Relaxed point defects in Ti2Ge3Si (Pmma)

Each is one defect in a periodic cell, named by the atoms that it adds and removes. Nearby atoms may have rearranged, and its site needn't be the most stable one. Unless it was free, the lattice is the bulk crystal's, which may come from another functional.

P in place of one Si atom (Ge48PSi15Ti32), relaxed in r2SCAN:
96
Lattice="7.2783 -7.2206 0 14.5567 0 0 29.1133 0 14.2516" pbc="T T T"
Ge 10.023 -5.414 0.858
Ge 13.652 -5.414 0.889
Ge 17.287 -5.414 0.889
Ge 20.916 -5.414 0.86
Ge 6.378 -1.812 0.888
Ge 10.003 -1.813 0.887
Ge 13.657 -1.795 0.889
Ge 17.282 -1.795 0.888
Ti 11.83 -7.219 1.537
Ti 19.109 -7.22 1.537
Ti 11.83 -3.609 1.537
Ti 15.469 -3.605 1.54
Ti 19.109 -3.608 1.537
Ti 8.191 -0.003 1.54
Ti 22.748 -7.192 1.574
Ti 8.191 -3.636 1.573
Ge 17.29 -7.22 3.564
Ge 28.205 -7.219 3.564
Si 15.47 -5.414 3.563
Si 19.116 -5.414 3.559
P 22.749 -5.413 3.562
Si 26.377 -5.414 3.559
Ge 13.649 -3.61 3.565
Ge 17.29 -3.608 3.564
Ge 20.91 -3.591 3.565
Ge 24.586 -3.589 3.565
Si 11.832 -1.802 3.564
Si 15.468 -1.8 3.569
Si 19.109 -1.804 3.564
Si 22.747 -1.807 3.569
Ge 13.632 -0.015 3.565
Ge 17.307 -0.018 3.566
Ti 17.294 -5.414 5.59
Ti 20.96 -5.414 5.557
Ti 24.534 -5.414 5.557
Ti 28.201 -5.414 5.59
Ti 13.648 -1.805 5.592
Ti 17.29 -1.805 5.592
Ti 20.926 -1.803 5.592
Ti 24.569 -1.803 5.592
Ge 26.378 -7.212 6.237
Ge 30.026 -7.215 6.236
Ge 33.673 -7.212 6.237
Ge 19.116 -3.616 6.238
Ge 26.378 -3.616 6.237
Ge 30.026 -3.613 6.236
Ge 22.747 -3.591 6.269
Ge 15.469 -0.016 6.268
Ge 24.573 -7.215 8.022
Ge 28.205 -7.22 8.008
Ge 31.846 -7.219 8.008
Ge 35.479 -7.215 8.022
Ge 20.922 -3.612 8.023
Ge 24.573 -3.613 8.023
Ge 28.206 -3.609 8.008
Ge 31.846 -3.609 8.009
Ti 26.393 -5.414 8.67
Ti 30.026 -5.414 8.659
Ti 33.659 -5.414 8.67
Ti 37.304 -5.414 8.668
Ti 22.748 -1.807 8.658
Ti 26.387 -1.803 8.663
Ti 30.026 -1.8 8.658
Ti 33.665 -1.804 8.663
Ge 30.025 -7.218 10.685
Ge 37.304 -7.219 10.687
Si 28.206 -5.414 10.69
Si 31.845 -5.414 10.69
Si 35.484 -5.414 10.693
Si 39.124 -5.414 10.693
Ge 26.388 -3.607 10.69
Ge 30.025 -3.61 10.685
Ge 33.663 -3.608 10.69
Ge 37.304 -3.609 10.688
Si 24.567 -1.803 10.689
Si 28.206 -1.804 10.689
Si 31.844 -1.805 10.689
Si 35.484 -1.803 10.689
Ge 26.385 0 10.69
Ge 33.666 0 10.69
Ti 39.123 -7.22 12.718
Ti 31.842 -3.605 12.717
Ti 35.484 -3.608 12.718
Ti 39.123 -3.608 12.718
Ti 42.765 -3.605 12.717
Ti 28.205 0.001 12.718
Ti 35.487 -0.002 12.717
Ti 39.121 -0.002 12.717
Ge 33.657 -5.414 13.357
Ge 37.304 -5.414 13.356
Ge 40.95 -5.414 13.356
Ge 44.582 -5.414 13.366
Ge 30.025 -1.805 13.359
Ge 33.664 -1.803 13.372
Ge 37.304 -1.803 13.358
Ge 40.943 -1.804 13.372

Al in place of one Ti atom (AlGe48Si16Ti31), relaxed in r2SCAN:
96
Lattice="7.2783 -7.2206 0 14.5567 0 0 29.1133 0 14.2516" pbc="T T T"
Ge 10.014 -5.414 0.896
Ge 13.647 -5.414 0.894
Ge 17.291 -5.414 0.894
Ge 20.924 -5.414 0.896
Ge 6.372 -1.804 0.883
Ge 10.01 -1.804 0.883
Ge 13.65 -1.803 0.883
Ge 17.288 -1.803 0.883
Ti 15.469 -7.219 1.532
Ti 22.747 -7.218 1.533
Ti 8.191 -3.61 1.533
Ti 11.831 -3.607 1.533
Ti 15.469 -3.609 1.533
Ti 19.107 -3.607 1.533
Ti 4.552 -0.001 1.533
Ti 11.829 -0.001 1.533
Ge 17.291 -7.219 3.564
Ge 28.204 -7.219 3.564
Si 15.469 -5.414 3.556
Si 19.116 -5.414 3.565
Si 22.747 -5.414 3.558
Si 26.379 -5.414 3.565
Ge 13.648 -3.609 3.564
Ge 17.291 -3.609 3.564
Ge 20.929 -3.606 3.561
Ge 24.566 -3.606 3.561
Si 11.83 -1.804 3.558
Si 15.469 -1.805 3.563
Si 19.108 -1.804 3.558
Si 22.747 -1.802 3.563
Ge 13.651 -0.002 3.561
Ge 17.287 -0.002 3.561
Ti 17.283 -5.414 5.59
Ti 20.91 -5.414 5.577
Ti 24.585 -5.414 5.577
Ti 28.211 -5.414 5.59
Ti 13.651 -1.806 5.588
Ti 17.287 -1.806 5.588
Ti 20.929 -1.801 5.588
Ti 24.566 -1.801 5.588
Ge 22.747 -7.21 6.233
Ge 19.108 -3.606 6.239
Ge 22.747 -3.618 6.233
Ge 26.387 -3.606 6.239
Ge 30.026 -3.606 6.235
Ge 19.109 -0.001 6.239
Ge 22.747 -0.001 6.235
Ge 26.386 -0.001 6.239
Ge 28.207 -7.218 8.004
Ge 31.844 -7.218 8.004
Ge 20.929 -3.605 8.014
Ge 24.566 -3.605 8.014
Ge 28.207 -3.609 8.004
Ge 31.844 -3.609 8.004
Ge 17.288 -0.002 8.014
Ge 28.207 -0.002 8.014
Ti 26.383 -5.414 8.668
Ti 30.026 -5.414 8.668
Ti 33.668 -5.414 8.668
Al 37.303 -5.414 8.714
Ti 22.747 -1.795 8.673
Ti 26.386 -1.804 8.65
Ti 30.026 -1.812 8.673
Ti 33.665 -1.804 8.65
Ge 30.026 -7.216 10.697
Si 28.205 -5.414 10.701
Si 31.847 -5.414 10.701
Si 35.458 -5.414 10.702
Si 39.15 -5.414 10.702
Ge 26.395 -3.601 10.688
Ge 30.026 -3.612 10.697
Ge 33.656 -3.601 10.688
Ge 37.304 -3.592 10.699
Si 24.569 -1.794 10.694
Si 28.205 -1.813 10.694
Si 31.847 -1.813 10.694
Si 35.483 -1.794 10.694
Ge 26.378 -0.006 10.688
Ge 30.026 -0.015 10.699
Ge 33.674 -0.006 10.687
Ti 35.486 -7.215 12.71
Ti 39.122 -7.215 12.709
Ti 42.763 -7.218 12.724
Ti 46.402 -7.218 12.724
Ti 31.845 -3.61 12.724
Ti 35.486 -3.613 12.71
Ti 39.122 -3.613 12.709
Ti 42.763 -3.61 12.724
Ge 33.666 -5.414 13.366
Ge 37.304 -5.414 13.385
Ge 40.942 -5.414 13.366
Ge 44.582 -5.414 13.378
Ge 30.026 -1.802 13.358
Ge 33.665 -1.804 13.361
Ge 37.304 -1.806 13.358
Ge 40.943 -1.804 13.361

Al in place of one Ge atom (AlGe47Si16Ti32), relaxed in r2SCAN:
96
Lattice="7.2783 -7.2206 0 14.5567 0 0 29.1133 0 14.2516" pbc="T T T"
Ge 9.994 -5.413 0.865
Ge 13.646 -5.416 0.895
Ge 17.287 -5.416 0.895
Ge 20.939 -5.413 0.865
Ge 6.368 -1.804 0.895
Ge 10.008 -1.804 0.895
Ge 13.661 -1.808 0.865
Ge 17.272 -1.808 0.865
Ti 8.188 -3.604 1.54
Ti 11.827 -3.61 1.532
Ti 15.466 -3.617 1.54
Ti 19.106 -3.61 1.532
Ti 4.542 0 1.524
Ti 8.188 0 1.538
Ti 11.834 0 1.524
Ti 15.466 0 1.528
Si 15.466 -5.415 3.564
Si 19.109 -5.417 3.559
Si 22.745 -5.415 3.562
Si 26.381 -5.417 3.559
Ge 13.646 -3.609 3.566
Ge 17.287 -3.609 3.566
Ge 20.925 -3.612 3.566
Ge 24.565 -3.612 3.566
Si 11.831 -1.804 3.559
Si 15.466 -1.805 3.562
Si 19.102 -1.804 3.559
Si 22.745 -1.806 3.564
Ge 10.011 0 3.565
Ge 13.649 0 3.562
Ge 17.284 0 3.562
Ge 20.922 0 3.565
Ti 17.29 -5.42 5.592
Ti 20.926 -5.418 5.594
Ti 24.563 -5.418 5.594
Ti 28.199 -5.42 5.592
Ti 13.648 -1.803 5.594
Ti 17.285 -1.803 5.594
Ti 20.921 -1.801 5.592
Ti 24.568 -1.801 5.592
Ge 19.106 -3.61 6.232
Ge 22.745 -3.61 6.249
Ge 26.384 -3.61 6.232
Ge 30.023 -3.611 6.249
Ge 22.745 0 6.236
Ge 15.466 0 6.263
Ge 19.092 0 6.259
Ge 26.398 0 6.259
Ge 20.917 -3.603 8.013
Ge 24.572 -3.603 8.013
Ge 28.196 -3.617 8.013
Ge 31.85 -3.617 8.013
Ge 20.926 0 8.01
Ge 24.564 0 8.01
Ge 17.266 0 8.076
Ge 28.224 0 8.076
Ti 37.301 -5.384 8.635
Ti 30.023 -1.837 8.635
Ti 26.388 -5.416 8.657
Ti 30.023 -5.419 8.657
Ti 33.658 -5.416 8.657
Ti 22.745 -1.802 8.657
Ti 26.38 -1.805 8.657
Ti 33.667 -1.805 8.657
Si 28.205 -5.416 10.692
Si 31.841 -5.416 10.692
Si 35.493 -5.429 10.689
Si 39.11 -5.429 10.689
Ge 26.384 -3.61 10.687
Ge 30.023 -3.615 10.683
Ge 33.662 -3.61 10.687
Ge 37.301 -3.606 10.683
Si 24.563 -1.805 10.692
Si 28.215 -1.791 10.689
Si 31.831 -1.791 10.689
Si 35.484 -1.805 10.692
Ge 22.745 0 10.688
Ge 26.373 0 10.688
Al 30.023 0 10.693
Ge 33.673 0 10.688
Ti 31.841 -3.612 12.719
Ti 35.484 -3.608 12.719
Ti 39.119 -3.608 12.719
Ti 42.762 -3.612 12.719
Ti 28.163 0 12.74
Ti 31.883 0 12.74
Ti 35.486 0 12.72
Ti 39.116 0 12.72
Ge 37.301 -5.446 13.295
Ge 30.023 -1.774 13.295
Ge 33.653 -5.407 13.368
Ge 40.95 -5.407 13.368
Ge 44.58 -5.412 13.371
Ge 33.672 -1.814 13.368
Ge 37.301 -1.808 13.371
Ge 40.931 -1.814 13.368

Al in place of one Si atom (AlGe48Si15Ti32), relaxed in r2SCAN:
96
Lattice="7.2783 -7.2206 0 14.5567 0 0 29.1133 0 14.2516" pbc="T T T"
Ge 9.989 -5.414 0.933
Ge 13.65 -5.414 0.887
Ge 17.289 -5.414 0.888
Ge 20.949 -5.414 0.934
Ge 6.362 -1.792 0.883
Ge 10.02 -1.792 0.884
Ge 13.64 -1.815 0.883
Ge 17.299 -1.815 0.883
Ti 11.833 -7.217 1.535
Ti 15.47 -7.215 1.535
Ti 19.106 -7.218 1.535
Ti 8.191 -3.562 1.497
Ti 11.833 -3.611 1.535
Ti 15.469 -3.613 1.535
Ti 19.106 -3.61 1.535
Ti 15.469 -0.046 1.497
Ge 17.286 -7.218 3.569
Ge 28.209 -7.218 3.569
Si 15.47 -5.414 3.564
Si 19.101 -5.414 3.567
Al 22.748 -5.414 3.57
Si 26.392 -5.414 3.567
Ge 13.652 -3.61 3.568
Ge 17.286 -3.61 3.569
Ge 20.92 -3.604 3.567
Ge 24.575 -3.603 3.567
Si 11.831 -1.803 3.564
Si 15.469 -1.805 3.558
Si 19.109 -1.804 3.564
Si 22.747 -1.803 3.557
Ge 13.642 -0.004 3.567
Ge 17.296 -0.005 3.567
Ti 17.284 -5.414 5.599
Ti 20.873 -5.414 5.636
Ti 24.622 -5.414 5.636
Ti 28.212 -5.414 5.599
Ti 13.652 -1.805 5.598
Ti 17.286 -1.805 5.599
Ti 20.931 -1.803 5.598
Ti 24.564 -1.803 5.599
Ge 22.747 -7.188 6.189
Ge 19.096 -3.598 6.246
Ge 22.747 -3.641 6.189
Ge 26.399 -3.598 6.245
Ge 30.026 -3.606 6.245
Ge 19.12 -0.009 6.246
Ge 22.748 -0.002 6.246
Ge 26.374 -0.009 6.247
Ge 28.207 -7.219 8.024
Ge 31.844 -7.219 8.025
Ge 20.938 -3.606 7.999
Ge 24.557 -3.606 7.997
Ge 28.207 -3.609 8.023
Ge 31.844 -3.609 8.023
Ge 17.278 -0.001 7.998
Ge 28.216 -0.001 7.999
Ti 26.382 -5.414 8.649
Ti 33.669 -5.414 8.649
Ti 30.025 -5.414 8.66
Ti 37.304 -5.414 8.654
Ti 22.747 -1.799 8.664
Ti 26.386 -1.804 8.656
Ti 30.026 -1.808 8.664
Ti 33.664 -1.804 8.656
Ge 30.025 -7.219 10.689
Ge 33.668 -7.217 10.684
Ge 37.304 -7.22 10.687
Ge 40.94 -7.217 10.684
Si 28.204 -5.414 10.689
Si 31.847 -5.414 10.69
Si 35.486 -5.414 10.687
Si 39.122 -5.414 10.686
Ge 26.384 -3.611 10.684
Ge 30.025 -3.609 10.689
Ge 33.668 -3.611 10.684
Ge 37.304 -3.608 10.687
Si 24.568 -1.804 10.691
Si 28.205 -1.803 10.691
Si 31.846 -1.803 10.691
Si 35.483 -1.804 10.691
Ti 35.484 -7.218 12.715
Ti 39.123 -7.218 12.715
Ti 42.759 -7.214 12.714
Ti 46.405 -7.214 12.714
Ti 31.848 -3.613 12.714
Ti 35.484 -3.61 12.715
Ti 39.123 -3.61 12.715
Ti 42.759 -3.614 12.714
Ge 33.676 -5.414 13.383
Ge 37.304 -5.414 13.379
Ge 40.932 -5.414 13.382
Ge 44.582 -5.414 13.366
Ge 30.026 -1.805 13.372
Ge 33.665 -1.804 13.354
Ge 37.304 -1.802 13.372
Ge 40.943 -1.804 13.354

Bi in place of one Ti atom (BiGe48Si16Ti31), relaxed in r2SCAN:
96
Lattice="7.2783 -7.2206 0 14.5567 0 0 29.1133 0 14.2516" pbc="T T T"
Ge 10.067 -5.311 0.752
Ge 20.872 -5.313 0.753
Ge 13.594 -1.904 0.754
Ge 17.345 -1.906 0.753
Ge 13.641 -5.422 0.878
Ge 17.297 -5.422 0.878
Ge 6.362 -1.796 0.878
Ge 10.019 -1.795 0.879
Ti 15.469 -7.219 1.546
Ti 11.81 -7.219 1.555
Ti 19.128 -7.219 1.554
Ti 8.191 -3.591 1.563
Ti 11.83 -3.609 1.553
Ti 15.469 -3.627 1.563
Ti 19.108 -3.609 1.553
Bi 22.751 -7.217 1.699
Ge 17.289 -7.219 3.582
Ge 28.206 -7.219 3.582
Si 15.469 -5.421 3.584
Si 19.095 -5.402 3.584
Si 26.4 -5.402 3.584
Ge 13.641 -3.619 3.586
Ge 17.297 -3.619 3.586
Ge 20.919 -3.599 3.586
Ge 24.576 -3.599 3.586
Si 11.817 -1.816 3.584
Si 19.121 -1.816 3.584
Si 22.747 -1.797 3.583
Ge 20.808 -7.219 3.724
Ge 24.688 -7.219 3.726
Si 22.747 -5.301 3.743
Si 15.469 -1.916 3.743
Ti 17.286 -5.419 5.616
Ti 28.209 -5.419 5.616
Ti 20.93 -1.799 5.616
Ti 24.564 -1.799 5.616
Ti 20.917 -5.403 5.652
Ti 24.578 -5.403 5.652
Ti 13.638 -1.815 5.652
Ti 17.299 -1.815 5.652
Ge 19.108 -3.609 6.247
Ge 26.386 -3.609 6.247
Ge 22.747 -7.219 6.291
Ge 26.396 -7.219 6.27
Ge 30.026 -7.219 6.251
Ge 33.655 -7.219 6.27
Ge 22.747 -3.591 6.261
Ge 30.026 -3.627 6.26
Ge 24.572 -7.219 8.039
Ge 28.211 -7.219 8.03
Ge 31.841 -7.219 8.03
Ge 35.48 -7.219 8.038
Ge 20.925 -3.604 8.022
Ge 24.569 -3.604 8.022
Ge 28.204 -3.614 8.022
Ge 31.848 -3.614 8.022
Ti 26.386 -5.413 8.647
Ti 30.026 -5.421 8.646
Ti 33.665 -5.413 8.648
Ti 37.304 -5.412 8.648
Ti 22.747 -1.796 8.646
Ti 26.387 -1.804 8.648
Ti 30.026 -1.806 8.648
Ti 33.665 -1.804 8.647
Ge 30.026 -7.219 10.676
Ge 33.673 -7.219 10.67
Ge 37.304 -7.219 10.671
Ge 40.936 -7.219 10.67
Si 28.206 -5.419 10.667
Si 31.846 -5.42 10.667
Si 35.486 -5.407 10.664
Si 39.122 -5.407 10.664
Ge 26.386 -3.609 10.657
Ge 30.026 -3.623 10.657
Ge 33.665 -3.609 10.657
Ge 37.304 -3.595 10.657
Si 24.568 -1.798 10.667
Si 28.207 -1.811 10.664
Si 31.844 -1.811 10.664
Si 35.484 -1.798 10.667
Ti 35.462 -7.219 12.673
Ti 39.146 -7.219 12.673
Ti 42.775 -7.219 12.697
Ti 46.39 -7.219 12.698
Ti 31.839 -3.625 12.666
Ti 35.49 -3.593 12.666
Ti 39.118 -3.593 12.666
Ti 42.769 -3.625 12.666
Ge 33.637 -5.406 13.301
Ge 37.304 -5.383 13.27
Ge 40.971 -5.406 13.3
Ge 30.026 -1.834 13.271
Ge 33.693 -1.812 13.301
Ge 40.916 -1.812 13.302
Ge 44.582 -5.413 13.374
Ge 37.304 -1.805 13.374

Bi in place of one Ge atom (BiGe47Si16Ti32), relaxed in r2SCAN:
96
Lattice="7.2783 -7.2206 0 14.5567 0 0 29.1133 0 14.2516" pbc="T T T"
Ge 13.657 -5.414 0.878
Ge 17.281 -5.415 0.878
Ge 6.383 -1.814 0.873
Ge 9.998 -1.814 0.873
Ge 13.661 -1.795 0.874
Ge 17.277 -1.795 0.873
Ge 10.081 -5.414 1.131
Ge 20.857 -5.414 1.133
Ti 15.469 -3.606 1.54
Ti 8.191 -0.002 1.54
Ti 8.19 -3.609 1.597
Ti 11.849 -3.591 1.554
Ti 19.09 -3.592 1.554
Ti 4.57 -0.017 1.553
Ti 11.812 -0.017 1.553
Ti 15.468 0 1.597
Si 15.469 -5.415 3.565
Si 19.1 -5.414 3.587
Si 22.748 -5.415 3.614
Si 26.395 -5.414 3.589
Ge 13.654 -3.608 3.57
Ge 17.284 -3.608 3.57
Ge 20.923 -3.599 3.6
Ge 24.571 -3.599 3.599
Si 11.83 -1.805 3.575
Si 15.469 -1.81 3.579
Si 19.108 -1.805 3.575
Si 22.747 -1.799 3.579
Ge 10.007 -0.002 3.57
Ge 13.644 -0.009 3.6
Ge 17.293 -0.01 3.599
Ge 20.931 -0.002 3.57
Ti 17.286 -5.415 5.594
Ti 20.922 -5.415 5.607
Ti 24.572 -5.415 5.607
Ti 28.208 -5.414 5.594
Ti 13.649 -1.808 5.604
Ti 17.289 -1.809 5.604
Ti 20.927 -1.8 5.605
Ti 24.567 -1.8 5.604
Ge 30.026 -7.216 6.233
Ge 33.663 -7.219 6.24
Ge 19.106 -3.61 6.24
Ge 22.747 -3.607 6.245
Ge 26.388 -3.609 6.241
Ge 30.026 -3.613 6.233
Ge 15.469 -0.002 6.245
Ge 19.11 0 6.24
Ge 28.21 -7.216 8.006
Ge 31.842 -7.216 8.005
Ge 20.926 -3.607 8.009
Ge 24.568 -3.607 8.009
Ge 28.21 -3.611 8.006
Ge 31.842 -3.611 8.005
Ge 17.29 0 8.009
Ge 28.204 0.001 8.009
Ti 26.392 -5.414 8.635
Ti 33.66 -5.414 8.636
Ti 37.304 -5.414 8.64
Ti 22.747 -1.799 8.639
Ti 26.386 -1.803 8.63
Ti 30.026 -1.807 8.639
Ti 33.665 -1.803 8.63
Ti 30.026 -5.414 8.654
Si 35.467 -5.413 10.643
Si 39.143 -5.413 10.641
Ge 37.305 -3.593 10.645
Ge 30.027 -0.011 10.646
Ge 30.026 -7.217 10.675
Ge 33.654 -7.219 10.659
Ge 40.955 -7.219 10.658
Si 28.205 -5.413 10.679
Si 31.846 -5.413 10.68
Ge 26.398 -3.608 10.658
Ge 30.026 -3.61 10.676
Ge 33.654 -3.607 10.658
Si 24.572 -1.794 10.657
Si 28.2 -1.811 10.657
Si 31.851 -1.812 10.658
Si 35.479 -1.794 10.657
Ti 42.754 -7.211 12.702
Ti 46.411 -7.211 12.703
Ti 31.854 -3.616 12.703
Ti 42.754 -3.616 12.702
Ti 35.421 -3.542 12.653
Ti 39.188 -3.544 12.652
Ti 28.142 -0.064 12.654
Ti 31.91 -0.063 12.653
Ge 30.026 -1.821 13.335
Ge 37.304 -1.785 13.334
Ge 33.692 -5.413 13.41
Bi 37.304 -5.413 13.367
Ge 40.917 -5.413 13.41
Ge 44.582 -5.414 13.357
Ge 33.665 -1.802 13.373
Ge 40.943 -1.804 13.373

Bi in place of one Si atom (BiGe48Si15Ti32), relaxed in r2SCAN:
96
Lattice="7.2783 -7.2206 0 14.5567 0 0 29.1133 0 14.2516" pbc="T T T"
Ge 10.007 -5.415 0.827
Ge 20.925 -5.415 0.827
Ge 13.644 -5.415 0.886
Ge 17.288 -5.415 0.886
Ge 6.359 -1.784 0.861
Ge 10.017 -1.784 0.861
Ge 13.638 -1.826 0.861
Ge 17.295 -1.826 0.861
Ti 11.825 -7.218 1.532
Ti 15.466 -7.212 1.534
Ti 19.108 -7.218 1.532
Ti 11.825 -3.613 1.532
Ti 15.466 -3.619 1.534
Ti 19.108 -3.613 1.532
Ti 8.188 -3.536 1.469
Ti 15.466 -0.075 1.469
Ge 17.279 -7.214 3.565
Ge 28.211 -7.214 3.565
Si 15.466 -5.415 3.563
Si 19.099 -5.415 3.572
Bi 22.745 -5.415 3.567
Si 26.39 -5.415 3.572
Ge 13.654 -3.617 3.565
Ge 17.279 -3.617 3.565
Ge 20.817 -3.504 3.566
Ge 24.672 -3.504 3.566
Si 11.827 -1.805 3.563
Si 15.466 -1.811 3.551
Si 19.106 -1.805 3.563
Si 22.745 -1.799 3.551
Ge 13.539 -0.106 3.566
Ge 17.394 -0.106 3.566
Ti 17.281 -5.415 5.595
Ti 28.209 -5.415 5.595
Ti 13.651 -1.806 5.598
Ti 17.282 -1.806 5.598
Ti 20.93 -1.805 5.598
Ti 24.56 -1.805 5.598
Ti 20.849 -5.415 5.658
Ti 24.641 -5.415 5.658
Ge 30.023 -7.218 6.241
Ge 30.023 -3.613 6.241
Ge 19.09 -3.598 6.26
Ge 22.745 -3.606 6.306
Ge 26.399 -3.598 6.26
Ge 15.466 -0.005 6.306
Ge 19.121 -0.012 6.26
Ge 26.369 -0.012 6.26
Ge 24.577 -7.22 8.039
Ge 35.469 -7.22 8.039
Ge 20.913 -3.611 8.039
Ge 24.577 -3.611 8.039
Ge 28.21 -3.608 8.026
Ge 31.836 -3.608 8.026
Ge 20.932 -0.002 8.026
Ge 24.558 -0.002 8.026
Ti 26.393 -5.415 8.67
Ti 30.023 -5.415 8.661
Ti 33.654 -5.415 8.67
Ti 37.301 -5.415 8.667
Ti 22.745 -1.808 8.665
Ti 26.384 -1.805 8.668
Ti 30.023 -1.802 8.665
Ti 33.662 -1.805 8.668
Ge 30.023 -7.218 10.687
Si 28.206 -5.415 10.687
Si 31.84 -5.415 10.687
Si 35.48 -5.415 10.69
Si 39.123 -5.415 10.69
Ge 26.387 -3.61 10.688
Ge 30.023 -3.613 10.687
Ge 33.659 -3.61 10.688
Ge 37.301 -3.609 10.686
Si 24.565 -1.804 10.687
Si 28.202 -1.806 10.687
Si 31.844 -1.806 10.687
Si 35.481 -1.804 10.687
Ge 26.381 0 10.688
Ge 30.023 -0.001 10.686
Ge 33.665 0 10.688
Ti 42.762 -7.219 12.708
Ti 46.398 -7.219 12.708
Ti 31.841 -3.612 12.708
Ti 35.48 -3.608 12.708
Ti 39.123 -3.608 12.708
Ti 42.762 -3.612 12.708
Ti 28.202 -0.003 12.708
Ti 31.844 -0.003 12.708
Ge 33.655 -5.415 13.346
Ge 37.301 -5.415 13.326
Ge 40.948 -5.415 13.346
Ge 30.023 -1.812 13.344
Ge 33.662 -1.805 13.34
Ge 37.301 -1.798 13.344
Ge 40.941 -1.805 13.34
Ge 44.58 -5.415 13.367

Zn in place of one Ti atom (Ge48Si16Ti31Zn), relaxed in r2SCAN:
96
Lattice="7.2783 -7.2206 0 14.5567 0 0 29.1133 0 14.2516" pbc="T T T"
Ge 10.004 -5.414 0.901
Ge 13.643 -5.414 0.9
Ge 17.286 -5.414 0.889
Ge 20.913 -5.414 0.896
Ge 6.363 -1.804 0.884
Ge 10.002 -1.802 0.882
Ge 13.641 -1.803 0.884
Ge 17.28 -1.806 0.883
Ti 15.464 -7.218 1.527
Ti 22.738 -7.219 1.527
Ti 8.182 -3.609 1.527
Ti 11.822 -3.606 1.529
Ti 15.464 -3.61 1.527
Ti 19.1 -3.608 1.529
Ti 4.544 -0.001 1.529
Ti 11.821 0 1.529
Ge 17.287 -7.217 3.564
Si 15.466 -5.414 3.552
Si 19.111 -5.414 3.568
Si 22.737 -5.414 3.556
Si 26.369 -5.414 3.555
Ge 13.642 -3.608 3.556
Ge 17.287 -3.611 3.563
Ge 20.921 -3.604 3.561
Ge 24.554 -3.605 3.557
Si 11.822 -1.802 3.553
Si 15.462 -1.807 3.555
Si 19.1 -1.806 3.553
Si 22.74 -1.8 3.555
Ge 13.643 -0.004 3.561
Ge 17.276 -0.003 3.557
Ge 20.921 0 3.556
Ti 17.289 -5.414 5.592
Ti 20.893 -5.414 5.577
Ti 24.573 -5.414 5.567
Ti 28.215 -5.414 5.578
Ti 13.65 -1.815 5.575
Ti 17.274 -1.809 5.578
Ti 20.929 -1.793 5.576
Ti 24.552 -1.798 5.578
Ge 22.72 -7.211 6.25
Ge 26.393 -7.219 6.198
Ge 26.392 -3.609 6.199
Ge 30.021 -3.607 6.231
Ge 22.743 0 6.233
Ge 19.116 -3.593 6.277
Ge 22.721 -3.619 6.251
Ge 26.394 -0.014 6.278
Ge 24.599 -3.515 7.941
Ge 17.322 -0.092 7.94
Ge 31.83 -7.217 8.005
Ge 28.191 -3.604 7.994
Ge 31.83 -3.612 8.004
Ge 20.912 -0.003 7.995
Ge 35.522 -7.131 8.059
Ge 20.965 -3.695 8.059
Ti 26.397 -1.78 8.646
Ti 33.675 -1.827 8.646
Ti 26.35 -5.414 8.67
Ti 30.01 -5.414 8.665
Ti 33.65 -5.414 8.664
Ti 22.726 -1.804 8.665
Ti 30.005 -1.802 8.666
Zn 37.833 -5.417 8.824
Ge 30.011 -7.219 10.693
Si 28.193 -5.414 10.7
Si 31.833 -5.414 10.701
Si 35.467 -5.413 10.658
Ge 26.395 -3.584 10.684
Ge 30.011 -3.609 10.693
Ge 33.642 -3.606 10.692
Ge 37.294 -3.598 10.702
Si 24.559 -1.794 10.693
Si 28.203 -1.803 10.698
Si 31.837 -1.813 10.694
Si 35.481 -1.805 10.698
Ge 26.364 0 10.692
Ge 30.015 -0.007 10.704
Ge 33.673 -0.023 10.684
Si 39.222 -5.414 10.831
Ti 35.478 -7.211 12.707
Ti 42.752 -7.219 12.724
Ti 46.388 -7.218 12.725
Ti 31.832 -3.61 12.725
Ti 35.479 -3.617 12.707
Ti 39.116 -3.603 12.728
Ti 42.752 -3.609 12.725
Ti 31.837 -0.004 12.728
Ge 33.657 -5.414 13.355
Ge 37.295 -5.414 13.39
Ge 40.938 -5.414 13.384
Ge 44.571 -5.414 13.376
Ge 30.013 -1.804 13.356
Ge 33.659 -1.811 13.361
Ge 37.291 -1.803 13.355
Ge 40.937 -1.797 13.36
